Relaxed structures: Pt(111) on VN(110) (rock salt structure)

The metal film is strained to fit the substrate, and the learned potential PET-MAD placed it. DFT then relaxed the substrate's upper half and the film's two nearest planes, with the rest of the film rigid.

The substrate's slab alone (36 N and 36 V atoms), relaxed in r2SCAN+rVV10:
72
Lattice="5.788 4.0927 0 -5.788 8.1855 0 0 0 27.3613" pbc="T T F"
N -1.442 4.094 5.5
N 1.452 4.094 5.5
N 4.346 4.094 5.5
N -4.336 8.187 5.5
N -1.442 8.187 5.5
N 1.452 8.187 5.5
V -1.443 2.047 5.753
V 1.451 2.047 5.753
V -4.337 6.14 5.753
V -1.443 6.14 5.753
V 1.451 6.14 5.753
V -1.443 10.233 5.753
V -2.886 4.089 6.801
V 0.008 4.089 6.801
V 2.902 4.089 6.801
V -5.78 8.182 6.801
V -2.886 8.182 6.801
V 0.008 8.182 6.801
N 0.003 2.043 6.971
N -2.891 6.136 6.971
N 0.003 6.136 6.971
N 2.897 6.136 6.971
N -2.891 10.229 6.971
N 0.003 10.229 6.971
V -1.447 2.046 8.432
V 1.447 2.046 8.432
N -1.447 4.093 8.432
N 1.447 4.093 8.432
N 4.341 4.093 8.432
V -4.341 6.139 8.432
V -1.447 6.139 8.432
V 1.447 6.139 8.432
N -4.341 8.185 8.432
N -1.447 8.185 8.432
N 1.447 8.185 8.432
V -1.447 10.232 8.432
V 2.9 3.962 9.788
V 0.017 4.155 9.792
V 2.876 8.126 9.794
V -2.893 8.317 9.816
V -0.011 8.309 9.785
V -0.005 12.141 9.817
N 0.022 2.033 9.873
N 2.899 6.086 9.874
N -2.916 6.152 9.872
N -0.007 6.191 9.877
N -2.888 10.235 9.933
N -0.006 10.224 9.933
N 4.347 4.038 11.329
N -1.448 4.092 11.274
N 1.438 4.092 11.295
N -4.343 8.183 11.32
N -1.458 8.24 11.328
N 1.454 8.181 11.296
V 4.355 6.101 11.408
V -1.467 6.177 11.412
V 1.37 2.051 11.526
V -4.269 6.127 11.527
V 1.449 6.137 11.452
V -1.449 10.235 11.738
V -2.869 4.084 12.526
V -0.027 4.098 12.526
V 2.874 4.268 12.525
V 0.012 8.018 12.524
V 0.013 0.241 12.565
V -2.908 7.932 12.567
N 2.853 2.081 12.765
N 0.001 6.078 12.804
N 2.893 6.205 12.811
N 0.037 10.194 12.767
N -0.038 2.154 12.893
N -2.859 6.024 12.897

The substrate's slab alone (36 N and 36 V atoms), relaxed in r2SCAN+rVV10:
72
Lattice="5.788 4.0927 0 -5.788 8.1855 0 0 0 27.3613" pbc="T T F"
N -1.442 4.094 5.5
N 1.452 4.094 5.5
N 4.346 4.094 5.5
N -4.336 8.187 5.5
N -1.442 8.187 5.5
N 1.452 8.187 5.5
V -1.443 2.047 5.753
V 1.451 2.047 5.753
V -4.337 6.14 5.753
V -1.443 6.14 5.753
V 1.451 6.14 5.753
V -1.443 10.233 5.753
V -2.886 4.089 6.801
V 0.008 4.089 6.801
V 2.902 4.089 6.801
V -5.78 8.182 6.801
V -2.886 8.182 6.801
V 0.008 8.182 6.801
N 0.003 2.043 6.971
N -2.891 6.136 6.971
N 0.003 6.136 6.971
N 2.897 6.136 6.971
N -2.891 10.229 6.971
N 0.003 10.229 6.971
V -1.447 2.046 8.432
V 1.447 2.046 8.432
N -1.447 4.093 8.432
N 1.447 4.093 8.432
N 4.341 4.093 8.432
V -4.341 6.139 8.432
V -1.447 6.139 8.432
V 1.447 6.139 8.432
N -4.341 8.185 8.432
N -1.447 8.185 8.432
N 1.447 8.185 8.432
V -1.447 10.232 8.432
V 0.001 4.086 9.808
V 2.895 4.086 9.808
V -2.893 8.179 9.808
V 0.001 8.179 9.808
V 2.895 8.179 9.808
V 0.001 12.271 9.808
N -0.001 2.042 9.898
N -2.895 6.134 9.898
N -0.001 6.134 9.898
N 2.893 6.134 9.898
N -2.895 10.227 9.898
N -0.001 10.227 9.898
N -1.449 4.088 11.314
N 1.445 4.088 11.314
N 4.339 4.089 11.314
N -4.343 8.181 11.313
N -1.449 8.181 11.314
N 1.445 8.181 11.313
V 1.442 2.043 11.513
V -1.452 6.135 11.513
V 1.442 6.135 11.513
V 4.336 6.135 11.513
V -1.452 10.228 11.513
V 1.442 10.228 11.513
V -0.003 4.089 12.535
V 2.891 4.089 12.535
V 5.785 4.089 12.535
V -2.897 8.182 12.535
V -0.003 8.182 12.535
V 2.891 8.182 12.535
N -0.003 2.044 12.807
N 2.891 2.044 12.807
N -2.897 6.136 12.807
N -0.003 6.136 12.807
N 2.89 6.136 12.807
N -0.003 10.229 12.807

The strained film alone (44 Pt atoms), relaxed in r2SCAN+rVV10:
44
Lattice="5.788 4.0927 0 -5.788 8.1855 0 0 0 27.3613" pbc="T T F"
Pt 0.364 0.308 14.794
Pt 1.943 2.54 14.794
Pt -0.688 2.912 14.794
Pt 3.521 4.772 14.794
Pt 0.891 5.144 14.794
Pt -1.74 5.516 14.794
Pt 2.469 7.377 14.794
Pt -0.162 7.749 14.794
Pt -2.793 8.121 14.794
Pt 1.417 9.981 14.794
Pt -1.214 10.353 14.794
Pt -0.85 1.316 17.099
Pt 3.36 3.176 17.099
Pt 0.729 3.548 17.099
Pt -1.902 3.92 17.099
Pt 2.307 5.78 17.099
Pt -0.324 6.153 17.099
Pt -2.955 6.525 17.099
Pt 1.255 8.385 17.099
Pt -1.376 8.757 17.099
Pt -4.007 9.129 17.099
Pt 0.203 10.989 17.099
Pt 0.559 1.924 19.388
Pt 4.768 3.784 19.388
Pt 2.137 4.156 19.388
Pt -0.494 4.528 19.388
Pt -3.125 4.9 19.388
Pt 3.716 6.388 19.388
Pt 1.085 6.761 19.388
Pt -1.546 7.133 19.388
Pt -4.177 7.505 19.388
Pt 0.033 9.365 19.388
Pt -2.598 9.737 19.388
Pt 0.383 0.311 21.655
Pt 1.962 2.544 21.655
Pt -0.669 2.916 21.655
Pt 3.541 4.776 21.655
Pt 0.91 5.148 21.655
Pt -1.721 5.52 21.655
Pt 2.488 7.381 21.655
Pt -0.143 7.753 21.655
Pt -2.774 8.125 21.655
Pt 1.436 9.985 21.655
Pt -1.195 10.357 21.655
